Relaxed structures from a DFT study of one HF molecule in amorphous sp²-bonded BN

They can include metastable forms, forms that only their symmetry keeps from distorting, and reference structures, such as a clean host or a free molecule. Many lattices were held, and may come from another functional. Learned potentials proposed many of the starting structures, and made any amorphous part.

A cell of the film with one added HF (66 B, 1 F, 1 H and 66 N atoms), relaxed in r2SCAN+rVV10:
134
Lattice="10.7095 0.0371 0.2202 0.0365 11.1966 -0.1122 0.2202 -0.1127 10.8775" pbc="T T T"
N 2.155 4.275 0.042
N 5.902 3.22 0.146
N 4.492 5.294 0.061
N 3.977 1.601 0.26
N 2.645 7.02 0.327
N 6.736 0.846 0.391
B 6.988 2.304 0.472
B 9.31 7.517 0.481
B 9.75 3.068 0.569
B 5.705 4.6 0.598
B 3.438 8.189 0.556
N 10.307 1.638 0.841
N 8.213 2.946 0.825
N 5.858 9.747 0.85
B 3.524 5.986 0.916
B 9.827 9.846 0.888
N 8.54 6.46 1.211
N 10.12 8.446 1.248
B 2.261 3.549 1.27
B 6.595 10.996 1.257
B 0.698 1.565 1.489
B 3.811 1.934 1.653
N 6.501 5.064 1.746
B 5.587 8.571 1.713
N 9.758 4.199 1.839
B 7.163 6.389 1.761
N 4.194 8.166 1.806
N 3.587 3.382 1.89
B 9.599 5.709 1.88
N 1.166 2.897 1.993
B 8.385 3.548 2.055
N 9.666 10.633 2.105
N 1.213 0.377 2.175
N 3.604 5.788 2.367
N 6.53 7.582 2.402
B 0.128 3.734 2.497
B 10.703 7.937 2.535
N 7.233 11.13 2.587
B 4.085 4.431 2.693
N 10.555 6.474 2.692
N 3.652 1.027 2.757
B 3.705 7.149 2.808
B 8.45 10.398 2.838
B 10.748 11.049 2.888
B 2.437 0.294 2.984
B 6.448 4.179 2.977
N 7.655 3.447 3.32
N 0.911 8.527 3.313
N 5.198 4.056 3.614
B 0.324 5.774 3.68
B 5.999 7.689 3.782
B 6.778 0.543 3.931
B 1.125 9.887 3.89
B 4.362 1.274 4.036
N 10.787 4.381 3.998
N 8.546 9.595 4.043
N 2.402 10.611 4.017
B 1.715 7.567 4.101
N 3.143 7.602 4.101
N 6.132 9.062 4.264
N 5.406 0.308 4.4
N 10.699 10.809 4.372
B 8.096 2.682 4.523
N 1.073 6.438 4.737
N 5.302 6.776 4.673
B 5.217 10.091 4.679
N 7.785 1.311 4.835
B 7.479 8.997 4.775
B 4.67 3.598 4.906
B 9.467 10.283 4.885
N 3.962 2.35 4.966
B 4.027 7.327 5.148
B 10.277 4.089 5.282
B 3.07 10.794 5.3
B 5.739 5.677 5.464
N 4.119 9.841 5.542
N 8.883 3.483 5.564
N 7.182 5.74 5.781
B 1.401 5.577 5.905
N 4.748 4.602 5.967
N 0.387 4.584 6.091
N 7.802 8.36 6.083
B 8.269 0.753 6.194
B 3.266 1.983 6.192
N 8.885 10.615 6.21
B 7.879 4.565 6.25
N 2.885 0.59 6.456
B 7.619 6.995 6.572
N 3.786 7.659 6.563
B 3.819 9.084 6.716
B 3.502 4.442 6.765
N 2.508 5.58 6.915
B 8.444 9.383 6.935
N 3.127 3.035 7.186
B 8.921 2.964 7.181
N 8.229 1.641 7.342
B 2.963 6.901 7.441
H 6.723 1.794 7.46
F 5.737 1.746 7.604
N 8.055 4.194 7.584
B 10.655 4.351 7.635
B 3.189 0.052 7.798
N 10.277 3.008 7.835
N 8.089 6.733 7.921
N 3.355 9.777 7.904
B 8.642 5.402 8.097
N 8.819 9.068 8.317
N 10.049 5.412 8.415
B 3.442 2.471 8.486
B 8.545 1.013 8.623
B 8.786 7.709 8.742
N 3.365 1.031 8.834
N 2.688 7.499 8.765
N 7.772 11.078 8.918
B 3.309 8.838 9.045
B 10.269 2.68 9.21
B 8.842 10.118 9.319
N 4.181 3.316 9.403
B 10.485 6.252 9.439
N 9.571 1.431 9.512
N 5.338 10.863 9.641
N 1.042 5.848 9.836
B 2.189 6.756 9.929
N 9.583 7.305 9.904
B 6.655 0.146 9.953
B 4.195 0.624 9.953
B 1.092 4.47 10.242
N 10.716 3.529 10.281
B 3.74 4.343 10.271
N 3.894 9.048 10.393
B 4.878 2.624 10.482
N 9.69 10.399 10.514
B 5.108 9.831 10.604
B 9.907 0.677 10.712

A cell of the film with one added HF (66 B, 1 F, 1 H and 66 N atoms), relaxed in r2SCAN+rVV10:
134
Lattice="10.7095 0.0371 0.2202 0.0365 11.1966 -0.1122 0.2202 -0.1127 10.8775" pbc="T T T"
N 2.167 4.28 0.03
N 4.5 5.307 0.068
N 5.901 3.226 0.179
N 3.976 1.602 0.276
N 2.648 7.031 0.334
N 6.744 0.857 0.406
B 6.993 2.315 0.493
B 9.305 7.529 0.49
B 9.748 3.086 0.582
B 5.709 4.612 0.617
B 3.439 8.2 0.569
N 10.3 1.655 0.848
N 8.213 2.964 0.841
B 3.525 5.997 0.922
N 5.855 9.761 0.871
B 9.813 9.856 0.887
N 8.536 6.471 1.222
B 2.263 3.56 1.266
N 10.112 8.46 1.257
B 6.584 11.014 1.275
B 0.694 1.579 1.489
B 3.804 1.938 1.671
B 5.582 8.583 1.732
N 6.499 5.078 1.762
B 7.163 6.402 1.775
N 4.189 8.176 1.821
N 3.586 3.389 1.894
N 9.757 4.214 1.855
B 9.598 5.723 1.893
N 1.167 2.914 1.99
B 8.386 3.561 2.073
N 9.636 10.646 2.098
N 1.2 0.386 2.168
N 3.599 5.795 2.372
N 6.529 7.594 2.414
B 0.131 3.747 2.506
B 10.692 7.956 2.551
N 7.21 11.16 2.605
B 4.08 4.439 2.699
N 10.552 6.489 2.705
N 3.636 1.033 2.772
B 3.691 7.157 2.818
B 8.426 10.426 2.844
B 10.721 11.071 2.873
B 2.412 0.305 2.996
B 6.446 4.188 2.99
N 7.649 3.454 3.333
N 0.882 8.551 3.341
N 5.192 4.064 3.622
B 0.321 5.787 3.693
B 5.986 7.698 3.789
B 1.088 9.914 3.921
B 6.761 0.561 3.956
B 4.346 1.281 4.049
N 10.792 4.39 4.009
N 2.364 10.64 4.037
B 1.693 7.59 4.123
N 3.125 7.61 4.107
N 8.513 9.632 4.057
N 6.107 9.074 4.265
N 10.663 10.854 4.346
N 5.389 0.323 4.427
B 8.091 2.687 4.539
N 5.289 6.783 4.676
B 5.19 10.099 4.685
N 1.06 6.452 4.752
B 7.452 9.016 4.781
N 7.773 1.318 4.853
B 4.663 3.612 4.911
B 9.45 10.31 4.878
N 3.952 2.365 4.976
B 4.012 7.335 5.152
B 10.274 4.098 5.291
B 3.038 10.8 5.313
B 5.735 5.69 5.468
N 4.088 9.845 5.539
N 8.881 3.493 5.573
N 7.176 5.752 5.786
B 1.391 5.592 5.915
N 4.747 4.613 5.976
N 0.384 4.593 6.101
N 7.773 8.378 6.089
B 8.255 0.777 6.225
B 3.257 1.995 6.199
N 8.937 10.615 6.24
B 7.876 4.574 6.258
N 2.887 0.603 6.47
F 0.756 9.526 6.484
B 7.605 7.006 6.579
N 3.782 7.666 6.567
B 3.812 9.09 6.72
B 3.5 4.463 6.771
H 10.741 10.192 6.763
N 2.504 5.591 6.924
B 8.427 9.383 6.941
N 3.146 3.047 7.199
B 8.911 2.969 7.193
N 8.259 1.642 7.347
B 2.959 6.915 7.448
N 8.049 4.207 7.592
B 10.65 4.365 7.647
B 3.216 0.055 7.803
N 10.274 3.025 7.853
N 8.083 6.745 7.924
N 3.392 9.787 7.918
B 8.637 5.414 8.102
N 8.802 9.075 8.325
N 10.044 5.428 8.423
B 3.465 2.486 8.495
B 8.532 1.041 8.625
B 8.779 7.718 8.75
N 3.433 1.045 8.824
N 2.698 7.512 8.774
N 7.769 11.089 8.919
B 3.325 8.848 9.054
B 10.256 2.701 9.228
B 8.837 10.131 9.321
N 4.216 3.318 9.411
B 10.482 6.267 9.447
N 9.546 1.462 9.535
N 5.357 10.869 9.656
N 1.043 5.864 9.842
B 2.192 6.771 9.935
N 9.577 7.317 9.913
B 6.676 0.15 9.973
B 4.222 0.63 9.97
B 1.096 4.485 10.244
N 10.715 3.549 10.296
B 3.758 4.354 10.272
N 3.901 9.06 10.406
B 4.882 2.628 10.514
N 9.687 10.413 10.511
B 5.115 9.837 10.62
B 9.893 0.697 10.72

A cell of the film with one added HF (66 B, 1 F, 1 H and 66 N atoms), relaxed in r2SCAN+rVV10:
134
Lattice="10.7095 0.0371 0.2202 0.0365 11.1966 -0.1122 0.2202 -0.1127 10.8775" pbc="T T T"
N 2.169 4.252 0.019
N 4.503 5.284 0.056
N 5.908 3.204 0.174
N 3.99 1.574 0.267
N 2.657 7.013 0.324
N 6.766 0.832 0.392
B 7.004 2.295 0.484
B 9.322 7.523 0.482
B 9.755 3.074 0.575
B 5.715 4.594 0.602
B 3.45 8.181 0.56
N 10.31 1.643 0.838
N 8.22 2.948 0.838
B 3.533 5.978 0.911
N 5.865 9.744 0.862
B 9.834 9.849 0.89
N 8.547 6.46 1.196
B 2.262 3.539 1.258
N 10.122 8.45 1.258
B 6.597 10.995 1.268
B 0.696 1.564 1.49
B 3.807 1.915 1.66
N 6.505 5.071 1.743
B 5.593 8.566 1.723
N 9.766 4.202 1.837
B 7.173 6.393 1.755
N 4.2 8.155 1.813
N 3.588 3.367 1.881
B 9.604 5.71 1.875
N 1.169 2.899 1.992
B 8.391 3.559 2.063
N 9.645 10.641 2.099
N 1.198 0.374 2.176
N 3.603 5.774 2.36
N 6.544 7.582 2.402
B 0.127 3.731 2.502
B 10.693 7.939 2.553
N 7.218 11.144 2.601
B 4.081 4.418 2.685
N 10.551 6.47 2.697
N 3.634 1.015 2.765
B 3.698 7.136 2.81
B 8.435 10.404 2.841
B 10.725 11.058 2.887
B 2.413 0.286 2.995
B 6.449 4.189 2.974
N 7.658 3.473 3.324
N 0.882 8.529 3.342
N 5.196 4.049 3.605
B 0.317 5.76 3.683
B 5.997 7.686 3.776
B 6.76 0.56 3.943
B 1.085 9.892 3.918
B 4.347 1.266 4.039
N 10.766 4.367 4.007
N 8.532 9.595 4.04
N 2.368 10.613 4.031
B 1.695 7.564 4.116
N 3.127 7.59 4.096
N 6.117 9.061 4.253
N 5.387 0.304 4.412
N 10.668 10.833 4.366
B 8.075 2.703 4.533
N 1.07 6.416 4.732
N 5.294 6.77 4.655
B 5.196 10.082 4.673
N 7.745 1.34 4.84
B 7.46 9.009 4.773
B 4.67 3.601 4.898
B 9.438 10.308 4.885
N 3.96 2.352 4.965
B 4.018 7.319 5.138
B 10.255 4.087 5.295
B 3.05 10.782 5.302
B 5.739 5.688 5.464
N 4.098 9.825 5.53
N 8.855 3.498 5.583
N 7.175 5.763 5.8
B 1.391 5.569 5.905
N 4.755 4.602 5.963
N 0.375 4.58 6.1
N 7.774 8.384 6.092
B 8.202 0.788 6.216
B 3.265 1.979 6.188
N 8.836 10.642 6.196
B 7.866 4.581 6.271
N 2.898 0.584 6.458
B 7.614 7.017 6.581
N 3.794 7.644 6.556
F 0.656 8.885 6.623
B 3.82 9.067 6.709
B 3.507 4.447 6.759
N 2.508 5.571 6.912
B 8.437 9.411 6.911
N 3.157 3.029 7.19
B 8.877 2.964 7.204
N 8.206 1.644 7.359
B 2.965 6.895 7.434
H 10.671 9.036 7.494
N 8.031 4.217 7.607
B 10.636 4.349 7.643
B 3.227 0.036 7.791
N 10.245 3.014 7.847
N 8.1 6.763 7.93
N 3.393 9.765 7.906
B 8.634 5.419 8.112
N 8.958 9.08 8.262
N 10.043 5.416 8.425
B 3.478 2.464 8.484
B 8.517 1.017 8.613
B 8.836 7.723 8.728
N 3.449 1.023 8.811
N 2.712 7.489 8.764
N 7.792 11.023 8.91
B 3.336 8.825 9.043
B 10.238 2.687 9.22
B 8.899 10.119 9.301
N 4.224 3.294 9.405
B 10.5 6.252 9.441
N 9.525 1.448 9.53
N 5.376 10.846 9.642
N 1.058 5.84 9.828
B 2.207 6.748 9.924
N 9.614 7.324 9.902
B 6.699 0.112 9.966
B 4.239 0.607 9.958
B 1.102 4.46 10.23
N 10.714 3.532 10.283
B 3.761 4.328 10.264
N 3.913 9.04 10.395
B 4.891 2.604 10.507
N 9.725 10.4 10.504
B 5.128 9.817 10.609
B 9.901 0.687 10.711

A cell of the film with one added HF (66 B, 1 F, 1 H and 66 N atoms), relaxed in r2SCAN+rVV10:
134
Lattice="10.7095 0.0371 0.2202 0.0365 11.1966 -0.1122 0.2202 -0.1127 10.8775" pbc="T T T"
N 2.123 4.345 0.1
N 4.476 5.341 0.081
N 5.881 3.263 0.157
N 3.979 1.625 0.269
N 2.629 7.069 0.335
N 6.747 0.883 0.381
B 6.977 2.343 0.47
B 9.297 7.532 0.492
B 9.739 3.089 0.584
B 5.685 4.637 0.619
B 3.435 8.231 0.555
N 8.199 2.99 0.826
N 5.87 9.772 0.836
N 10.287 1.658 0.86
B 3.503 6.032 0.931
B 9.833 9.855 0.868
N 8.533 6.485 1.242
N 10.135 8.455 1.233
B 6.609 11.022 1.242
B 2.243 3.581 1.302
B 0.683 1.582 1.501
B 3.805 1.96 1.661
B 5.586 8.604 1.709
N 6.488 5.091 1.765
B 7.154 6.413 1.779
N 4.191 8.205 1.802
N 3.577 3.411 1.902
N 9.749 4.221 1.865
B 9.598 5.731 1.901
N 1.155 2.909 2.011
B 8.376 3.576 2.064
N 9.665 10.634 2.09
N 1.205 0.394 2.18
N 3.595 5.825 2.382
N 6.512 7.606 2.41
B 0.125 3.753 2.512
B 10.723 7.956 2.524
N 7.241 11.132 2.578
B 4.077 4.464 2.703
N 10.57 6.496 2.694
N 3.644 1.052 2.764
B 3.712 7.189 2.812
B 8.45 10.376 2.82
B 10.738 11.052 2.881
B 2.426 0.321 2.993
B 6.443 4.199 2.99
N 7.65 3.466 3.331
N 0.94 8.546 3.296
N 5.19 4.079 3.624
B 0.352 5.805 3.68
N 0.108 4.377 3.787
B 5.993 7.707 3.793
B 6.794 0.558 3.918
B 1.123 9.903 3.887
B 4.366 1.292 4.037
N 8.552 9.532 3.998
N 2.39 10.644 4.03
B 1.745 7.6 4.098
N 3.175 7.644 4.113
N 6.127 9.079 4.283
N 5.418 0.335 4.394
N 10.679 10.798 4.362
B 8.117 2.683 4.518
N 1.104 6.47 4.733
N 5.324 6.786 4.7
B 5.222 10.12 4.684
N 7.808 1.314 4.815
B 7.483 8.971 4.765
B 4.669 3.614 4.913
B 9.451 10.237 4.858
N 3.966 2.365 4.977
B 4.05 7.351 5.165
B 10.3 4.128 5.286
B 3.062 10.825 5.307
B 5.752 5.671 5.468
N 4.12 9.883 5.549
N 8.923 3.489 5.563
N 7.196 5.694 5.776
B 1.414 5.619 5.91
N 4.756 4.61 5.983
N 0.386 4.646 6.102
N 7.803 8.303 6.064
B 8.302 0.735 6.174
B 3.261 2.008 6.199
B 7.904 4.528 6.245
N 8.843 10.551 6.168
N 2.875 0.621 6.466
B 7.611 6.953 6.571
N 3.8 7.693 6.574
B 3.822 9.12 6.719
B 3.506 4.47 6.774
N 2.521 5.612 6.924
B 8.419 9.345 6.916
B 9.007 2.933 7.156
N 3.137 3.062 7.195
N 8.433 1.59 7.285
B 2.973 6.936 7.451
N 8.048 4.139 7.594
B 10.672 4.391 7.651
B 3.195 0.085 7.803
N 10.344 3.044 7.854
N 8.037 6.701 7.941
N 3.354 9.811 7.907
H 6.632 3.019 8.028
B 8.613 5.379 8.116
F 6.08 2.247 8.169
N 8.768 9.05 8.314
N 10.019 5.426 8.426
B 3.426 2.513 8.506
B 8.608 1.019 8.586
N 3.407 1.068 8.829
N 2.682 7.537 8.77
B 8.731 7.697 8.752
N 7.795 11.107 8.895
B 3.311 8.873 9.047
B 10.29 2.71 9.23
B 8.831 10.124 9.301
N 4.113 3.368 9.449
B 10.457 6.279 9.445
N 9.583 1.468 9.527
N 5.362 10.896 9.63
N 1.025 5.889 9.834
B 6.684 0.189 9.929
B 2.173 6.8 9.935
N 9.54 7.311 9.915
B 4.224 0.655 9.957
N 10.713 3.564 10.309
B 3.701 4.398 10.315
B 1.072 4.519 10.274
N 3.903 9.085 10.388
B 4.854 2.67 10.499
N 9.688 10.412 10.497
B 5.126 9.86 10.59
B 9.896 0.7 10.717

A cell of the film with one added HF (66 B, 1 F, 1 H and 66 N atoms), relaxed in r2SCAN+rVV10:
134
Lattice="10.7095 0.0371 0.2202 0.0365 11.1966 -0.1122 0.2202 -0.1127 10.8775" pbc="T T T"
N 2.168 4.219 0.026
N 4.495 5.241 0.086
N 5.912 3.183 0.181
N 3.986 1.551 0.272
N 2.664 6.981 0.325
N 6.751 0.816 0.404
B 7.005 2.273 0.495
B 9.338 7.504 0.464
B 9.758 3.053 0.574
B 5.716 4.571 0.614
B 3.46 8.147 0.556
N 10.318 1.624 0.837
N 8.225 2.922 0.846
B 3.529 5.945 0.925
N 5.865 9.722 0.866
B 9.832 9.836 0.889
N 8.558 6.445 1.182
B 2.258 3.51 1.267
N 10.127 8.436 1.25
B 6.596 10.974 1.273
B 0.698 1.544 1.494
B 3.809 1.889 1.664
N 6.522 5.053 1.744
B 5.602 8.54 1.722
N 9.771 4.192 1.832
B 7.186 6.376 1.75
N 4.211 8.121 1.809
N 3.58 3.334 1.891
B 9.609 5.697 1.871
N 1.164 2.877 2.006
B 8.399 3.544 2.065
N 9.659 10.623 2.107
N 1.209 0.354 2.18
N 3.596 5.744 2.373
N 6.558 7.563 2.402
B 0.127 3.719 2.501
B 10.693 7.925 2.547
N 7.228 11.126 2.6
B 4.081 4.386 2.687
N 10.548 6.46 2.703
N 3.651 0.98 2.763
B 3.707 7.107 2.811
B 8.446 10.392 2.843
B 10.739 11.037 2.894
B 2.427 0.261 2.992
B 6.463 4.171 2.972
N 7.675 3.462 3.332
N 0.89 8.509 3.34
N 5.207 4.011 3.587
B 0.31 5.753 3.692
B 6.01 7.665 3.776
B 6.775 0.543 3.944
B 1.099 9.872 3.908
B 4.361 1.238 4.036
N 10.765 4.362 4.003
N 8.541 9.591 4.045
N 2.384 10.586 4.029
B 1.705 7.541 4.112
N 3.134 7.57 4.093
N 6.13 9.038 4.254
N 5.406 0.285 4.416
N 10.684 10.81 4.38
B 8.091 2.686 4.534
N 5.301 6.746 4.653
B 5.215 10.062 4.675
N 7.762 1.325 4.841
N 1.071 6.405 4.75
B 7.475 8.992 4.772
B 4.684 3.567 4.879
B 9.444 10.298 4.895
N 3.966 2.323 4.957
B 4.026 7.299 5.135
B 10.293 4.049 5.296
B 3.067 10.766 5.299
B 5.758 5.66 5.451
N 4.115 9.813 5.533
N 8.877 3.482 5.592
N 7.202 5.742 5.768
N 4.783 4.561 5.938
B 1.435 5.528 5.899
N 0.447 4.504 6.089
N 7.797 8.365 6.081
B 8.211 0.77 6.225
B 3.28 1.956 6.186
B 7.898 4.571 6.249
N 8.846 10.626 6.209
N 2.899 0.565 6.457
N 3.787 7.635 6.546
B 7.647 6.998 6.557
B 3.822 9.052 6.706
B 3.55 4.417 6.759
N 2.548 5.542 6.902
B 8.444 9.39 6.93
B 8.876 2.945 7.201
N 3.189 3.004 7.19
N 8.197 1.636 7.361
B 2.996 6.864 7.435
N 8.023 4.216 7.607
B 10.68 4.308 7.629
B 3.22 0.016 7.793
N 10.238 2.992 7.845
N 8.17 6.742 7.884
N 3.376 9.744 7.903
B 8.694 5.412 8.072
H 6.189 4.978 8.204
F 5.559 5.678 8.32
N 8.865 9.07 8.3
N 10.097 5.396 8.384
B 3.487 2.439 8.489
B 8.507 1.014 8.622
B 8.852 7.712 8.716
N 3.442 1 8.816
N 2.721 7.461 8.76
N 7.774 11.043 8.92
B 3.337 8.798 9.042
B 10.234 2.672 9.221
B 8.865 10.109 9.311
N 4.23 3.266 9.414
B 10.527 6.231 9.42
N 9.526 1.435 9.532
N 5.365 10.825 9.648
N 1.075 5.81 9.824
B 2.222 6.717 9.92
N 9.636 7.292 9.884
B 6.683 0.105 9.972
B 4.23 0.583 9.964
B 1.105 4.434 10.232
N 10.709 3.518 10.282
B 3.763 4.297 10.276
N 3.916 9.01 10.394
B 4.893 2.578 10.518
N 9.702 10.389 10.513
B 5.127 9.793 10.613
B 9.898 0.67 10.712
